Relaxed structures from a DFT study of Mg on Ga's site at the I1 stacking fault on (0001) in GaN (P63mc)

They can include metastable forms and reference structures, such as a clean host or a free molecule. Learned potentials proposed many of the starting structures, and made any amorphous part.

A guest at one site (Ga107MgN108, charge -1), relaxed in r2SCAN:
216
Lattice="9.551 -5.5143 0 0 11.0286 0 -1.5918 0.9191 23.3344" pbc="T T T"
N 7.957 -2.757 1.954
N 0 0 1.953
N 3.183 -0.011 1.967
N 6.366 0 1.953
N 1.582 2.762 1.967
N 4.784 2.762 1.967
N 7.961 2.758 1.954
N -0.002 5.515 1.954
N 3.183 5.513 1.953
N 6.369 5.515 1.954
N 1.591 8.269 1.954
N 4.775 8.269 1.954
Ga 6.367 -3.677 2.585
Ga 4.775 -0.921 2.587
Ga 7.958 -0.919 2.584
Ga -0.001 1.839 2.587
Ga 3.183 1.838 2.571
Ga 6.368 1.839 2.587
Ga 1.59 4.595 2.587
Ga 4.776 4.595 2.587
Ga 7.96 4.596 2.584
Ga 0 7.352 2.585
Ga 3.183 7.351 2.584
Ga 1.592 10.108 2.587
N 6.367 -3.677 4.544
N 4.777 -0.921 4.547
N 7.959 -0.92 4.544
N -0.002 1.837 4.547
N 3.183 1.838 4.54
N 6.369 1.837 4.547
N 1.592 4.597 4.547
N 4.775 4.597 4.547
N 7.959 4.595 4.544
N 0 7.352 4.544
N 3.183 7.352 4.544
N 1.589 10.108 4.547
Ga 4.775 -2.758 5.179
Ga 7.959 -2.757 5.179
Ga 3.183 0.001 5.174
Ga 6.368 -0.001 5.179
Ga 1.593 2.756 5.174
Ga 4.774 2.756 5.174
Ga 7.959 2.757 5.179
Ga 0 5.514 5.179
Ga 3.183 5.515 5.179
Ga 6.367 5.514 5.179
Ga 1.591 8.271 5.179
Ga -0.001 11.028 5.179
N 7.959 -2.757 7.134
N -0.001 0 7.135
N 3.183 0 7.132
N 6.367 -0.001 7.135
N 1.591 2.757 7.132
N 4.775 2.757 7.132
N 7.959 2.757 7.134
N -0.001 5.514 7.134
N 3.183 5.514 7.135
N 6.368 5.514 7.135
N 1.592 8.271 7.135
N 4.775 8.271 7.134
Ga 6.367 -3.676 7.772
Ga 1.592 -0.919 7.771
Ga 4.775 -0.919 7.771
Ga 7.959 -0.919 7.772
Ga 0 1.838 7.771
Ga 3.183 1.838 7.77
Ga 6.367 1.838 7.771
Ga 1.591 4.594 7.771
Ga 4.775 4.594 7.771
Ga 7.959 4.595 7.772
Ga 0 7.352 7.772
Ga 3.183 7.352 7.772
N 6.367 -3.676 9.725
N 1.592 -0.919 9.724
N 4.775 -0.919 9.724
N 7.959 -0.919 9.725
N 0 1.838 9.724
N 3.183 1.838 9.723
N 6.367 1.838 9.724
N 1.592 4.595 9.724
N 4.775 4.595 9.724
N 7.959 4.595 9.725
N 0 7.352 9.725
N 3.184 7.352 9.725
Ga 4.775 -2.757 10.364
Ga 7.959 -2.757 10.365
Ga 0 0 10.364
Ga 3.183 0 10.364
Ga 6.367 0 10.363
Ga 1.592 2.757 10.364
Ga 4.775 2.757 10.364
Ga 7.959 2.757 10.364
Ga 0 5.514 10.365
Ga 3.183 5.513 10.364
Ga 6.367 5.514 10.364
Ga 1.592 8.271 10.364
N 4.775 -2.757 12.315
N 7.959 -2.757 12.316
N 0 0 12.316
N 3.183 0 12.315
N 6.367 0 12.314
N 1.592 2.757 12.315
N 4.775 2.757 12.315
N 7.959 2.757 12.315
N 0 5.514 12.316
N 3.184 5.514 12.316
N 6.367 5.514 12.314
N 1.592 8.271 12.314
Ga 7.958 -4.596 12.963
Ga 3.183 -1.839 12.963
Ga 6.367 -1.838 12.963
Ga 1.592 0.92 12.966
Ga 4.776 0.918 12.963
Ga 7.958 0.919 12.963
Ga 0.001 3.675 12.966
Ga 3.182 3.675 12.966
Ga 6.367 3.676 12.963
Ga 1.592 6.434 12.963
Ga 4.776 6.433 12.963
Ga 0 9.19 12.963
N 6.366 -1.838 14.909
N 1.591 0.92 14.911
N 4.776 0.918 14.907
N 7.958 0.919 14.909
N 0 3.675 14.911
N 3.183 3.675 14.911
N 6.368 3.677 14.909
N 1.591 6.434 14.907
N 4.776 6.433 14.909
N 7.958 6.432 14.907
N 0 9.189 14.909
N 3.183 9.189 14.909
Ga 4.775 -2.757 15.559
Ga 7.958 -2.758 15.558
Ga 3.184 -0.001 15.558
Ga 6.367 0 15.56
Ga 1.592 2.757 15.573
Ga 4.776 2.756 15.558
Ga 7.959 2.757 15.559
Ga 0 5.515 15.558
Ga 3.183 5.515 15.558
Ga 6.367 5.514 15.56
Ga 1.591 8.271 15.56
Ga -0.001 11.028 15.558
N 4.775 -2.757 17.503
N 7.952 -2.761 17.496
N 3.19 -0.004 17.496
N 6.369 -0.001 17.506
N 1.592 2.757 17.515
N 4.782 2.753 17.496
N 7.959 2.757 17.503
N 0 5.521 17.496
N 3.183 5.521 17.496
N 6.365 5.513 17.506
N 1.591 8.273 17.506
N -0.007 11.024 17.496
Ga 7.96 -4.595 18.153
Ga 3.184 -1.837 18.155
Ga 6.367 -1.84 18.155
Ga 1.591 0.907 18.166
Ga 4.774 0.92 18.153
Ga 7.96 0.919 18.155
Ga -0.011 3.682 18.166
Ga 3.193 3.682 18.166
Ga 6.367 3.674 18.155
Ga 1.591 6.431 18.153
Ga 4.774 6.433 18.155
Ga -0.002 9.191 18.155
N 7.961 -4.595 20.102
N 6.349 -1.835 20.102
N 1.591 0.832 20.074
N 4.773 0.92 20.102
N 7.947 0.932 20.102
N -0.076 3.719 20.074
N 3.259 3.719 20.074
N 6.385 3.679 20.102
N 1.591 6.431 20.102
N 4.787 6.447 20.102
N -0.006 9.173 20.102
N 3.189 9.173 20.102
Ga 4.775 -2.757 20.743
Ga 7.961 -2.743 20.731
Ga 0.014 -0.006 20.731
Ga 3.169 -0.006 20.731
Ga 6.363 0.002 20.736
Mg 1.592 2.757 20.727
Ga 4.773 2.772 20.731
Ga 7.959 2.757 20.743
Ga -0.012 5.505 20.731
Ga 3.195 5.505 20.731
Ga 6.371 5.516 20.736
Ga 1.592 8.267 20.736
N 4.775 -2.757 22.7
N 7.956 -2.756 22.696
N 3.184 -0.004 22.696
N 6.367 0 22.695
N 4.778 2.758 22.696
N 7.959 2.757 22.7
N -0.003 5.516 22.696
N 3.186 5.516 22.696
N 6.367 5.514 22.695
N 1.592 8.271 22.695
N -0.001 11.025 22.696
N 1.592 2.757 22.776
Ga 3.183 -1.836 23.328
Ga 6.369 -1.839 23.328
Ga -1.588 0.921 23.323
Ga 1.591 0.933 23.331
Ga 4.771 0.921 23.323
Ga 0.012 3.669 23.331
Ga 3.171 3.669 23.331
Ga 6.365 3.676 23.328
Ga -1.591 6.431 23.328
Ga 1.591 6.429 23.323
Ga 4.774 6.431 23.328
Ga 0 9.192 23.328

A guest at one site (Ga107MgN108, charge -1), relaxed in r2SCAN:
216
Lattice="9.551 -5.5143 0 0 11.0286 0 -1.5918 0.9191 23.3344" pbc="T T T"
Ga 6.367 0 0.001
Ga 3.183 5.514 0.001
N 4.776 -2.758 1.953
N 7.958 -2.754 1.954
N 0 0 2.033
N 3.187 -0.002 1.954
N 6.367 0 1.958
N 1.592 2.76 1.954
N 4.775 2.757 1.953
N 7.956 2.755 1.954
N 0 5.515 1.953
N 3.183 5.514 1.958
N 6.364 5.513 1.954
N 1.594 8.269 1.954
Ga 6.371 -3.679 2.581
Ga 1.579 -0.912 2.588
Ga 4.773 -0.919 2.586
Ga 7.96 -0.921 2.586
Ga 0 1.823 2.588
Ga 3.18 1.836 2.581
Ga 6.369 1.84 2.586
Ga 1.591 4.593 2.586
Ga 4.778 4.595 2.586
Ga 7.971 4.602 2.588
Ga 0 7.357 2.581
Ga 3.182 7.354 2.586
N 6.368 -3.677 4.545
N 4.777 -0.92 4.546
N 7.959 -0.917 4.546
N 3.183 1.838 4.545
N 6.365 1.837 4.546
N 1.592 4.597 4.546
N 4.773 4.594 4.546
N 0 7.353 4.545
N 3.185 7.351 4.546
N 1.601 -0.924 4.559
N 0 1.848 4.559
N 7.95 4.59 4.559
Ga 4.777 -2.758 5.176
Ga 7.959 -2.756 5.179
Ga 0 0 5.163
Ga 3.184 -0.001 5.179
Ga 6.367 0 5.177
Ga 1.591 2.758 5.179
Ga 4.774 2.756 5.176
Ga 7.958 2.757 5.179
Ga 0 5.516 5.176
Ga 3.183 5.514 5.177
Ga 6.366 5.513 5.179
Ga 1.593 8.271 5.179
N 4.775 -2.757 7.136
N 7.957 -2.756 7.139
N 0 0 7.132
N 3.185 0.001 7.139
N 6.367 0 7.136
N 1.594 2.758 7.139
N 4.776 2.757 7.136
N 7.959 2.755 7.139
N 0 5.514 7.136
N 3.183 5.514 7.136
N 6.365 5.515 7.139
N 1.592 8.269 7.139
Ga 6.366 -3.676 7.771
Ga 1.59 -0.919 7.766
Ga 4.776 -0.919 7.771
Ga 7.959 -0.919 7.771
Ga 0 1.837 7.766
Ga 3.184 1.838 7.771
Ga 6.367 1.838 7.771
Ga 1.592 4.595 7.771
Ga 4.775 4.595 7.771
Ga 7.96 4.596 7.766
Ga 0 7.351 7.771
Ga 3.184 7.352 7.771
N 6.367 -3.676 9.727
N 1.592 -0.919 9.724
N 4.776 -0.92 9.727
N 7.959 -0.919 9.727
N 0 1.838 9.724
N 3.184 1.838 9.727
N 6.367 1.838 9.727
N 1.592 4.596 9.727
N 4.775 4.595 9.727
N 7.959 4.595 9.724
N 0 7.352 9.727
N 3.184 7.352 9.727
Ga 4.775 -2.758 10.363
Ga 7.959 -2.758 10.361
Ga 0 0 10.36
Ga 3.183 -0.001 10.361
Ga 6.367 0 10.362
Ga 1.591 2.757 10.361
Ga 4.775 2.757 10.363
Ga 7.959 2.758 10.361
Ga 0 5.514 10.363
Ga 3.183 5.514 10.362
Ga 6.368 5.514 10.361
Ga 1.592 8.272 10.361
N 4.775 -2.758 12.317
N 7.959 -2.757 12.316
N 0 0 12.315
N 3.183 0 12.316
N 6.367 0 12.317
N 1.591 2.757 12.316
N 4.775 2.757 12.317
N 7.959 2.757 12.316
N 0 5.514 12.317
N 3.184 5.514 12.317
N 6.367 5.514 12.316
N 1.591 8.271 12.316
Ga 7.959 -4.596 12.961
Ga 3.183 -1.838 12.96
Ga 6.368 -1.839 12.961
Ga 1.591 0.918 12.961
Ga 4.775 0.919 12.961
Ga 7.959 0.919 12.96
Ga -0.001 3.676 12.961
Ga 3.183 3.676 12.96
Ga 6.367 3.676 12.961
Ga 1.592 6.433 12.961
Ga 4.776 6.433 12.961
Ga 0 9.191 12.961
N 7.959 -4.596 14.909
N 3.183 -1.838 14.909
N 6.368 -1.839 14.91
N 1.591 0.918 14.91
N 4.775 0.919 14.909
N 7.959 0.919 14.909
N -0.001 3.676 14.91
N 3.183 3.676 14.909
N 6.367 3.676 14.91
N 1.592 6.433 14.909
N 4.776 6.433 14.91
N 0 9.191 14.91
Ga 4.775 -2.757 15.555
Ga 7.959 -2.759 15.558
Ga -0.001 0 15.558
Ga 3.183 -0.001 15.555
Ga 6.367 0 15.555
Ga 1.592 2.757 15.555
Ga 4.775 2.757 15.555
Ga 7.959 2.756 15.555
Ga -0.001 5.514 15.555
Ga 3.183 5.514 15.555
Ga 6.368 5.515 15.558
Ga 1.592 8.271 15.555
N 4.774 -2.757 17.499
N 7.959 -2.758 17.503
N -0.001 0 17.503
N 3.184 -0.001 17.501
N 6.367 0.001 17.501
N 1.593 2.758 17.499
N 4.774 2.756 17.501
N 7.959 2.755 17.499
N -0.001 5.515 17.501
N 3.182 5.513 17.501
N 6.368 5.514 17.503
N 1.593 8.271 17.501
Ga 6.366 -1.838 18.15
Ga 1.592 0.92 18.15
Ga 0.001 3.676 18.15
Ga 6.367 3.675 18.15
Ga 4.774 6.434 18.15
Ga -0.001 9.189 18.15
Ga 7.959 -4.596 18.165
Ga 3.183 -1.838 18.152
Ga 4.775 0.919 18.151
Ga 7.959 0.919 18.152
Ga 3.183 3.676 18.152
Ga 1.592 6.433 18.151
N 7.959 -4.596 20.107
N 3.182 -1.837 20.098
N 6.361 -1.835 20.089
N 1.598 0.922 20.089
N 4.775 0.919 20.095
N 7.959 0.917 20.098
N 0.006 3.68 20.089
N 3.185 3.677 20.098
N 6.367 3.668 20.089
N 1.592 6.433 20.095
N 4.769 6.437 20.089
N 0 9.183 20.089
Ga 4.777 -2.758 20.745
Ga 3.183 0.001 20.747
Ga 6.366 -0.001 20.747
Ga 1.59 2.756 20.745
Ga 4.777 2.756 20.747
Ga 7.959 2.759 20.745
Ga 0.001 5.513 20.747
Ga 3.184 5.516 20.747
Ga 1.59 8.271 20.747
Ga 7.959 -2.746 20.758
Ga 0.01 -0.006 20.758
Ga 6.357 5.508 20.758
N 4.777 -2.758 22.694
N 7.959 -2.67 22.666
N 0.075 -0.044 22.666
N 3.201 -0.004 22.694
N 6.361 0.017 22.694
N 4.763 2.743 22.694
N 1.59 2.756 22.694
N 7.959 2.759 22.694
N 0.006 5.531 22.694
N 3.166 5.511 22.694
N 6.292 5.47 22.666
N 1.603 8.258 22.694
Mg 7.959 -4.595 23.319
Ga 3.187 -1.841 23.328
Ga 6.381 -1.833 23.324
Ga 1.589 0.904 23.323
Ga -0.014 3.681 23.324
Ga 3.179 3.674 23.328
Ga 6.355 3.685 23.324
Ga -1.592 6.438 23.328
Ga 4.777 6.418 23.323
Ga 0.011 9.2 23.324
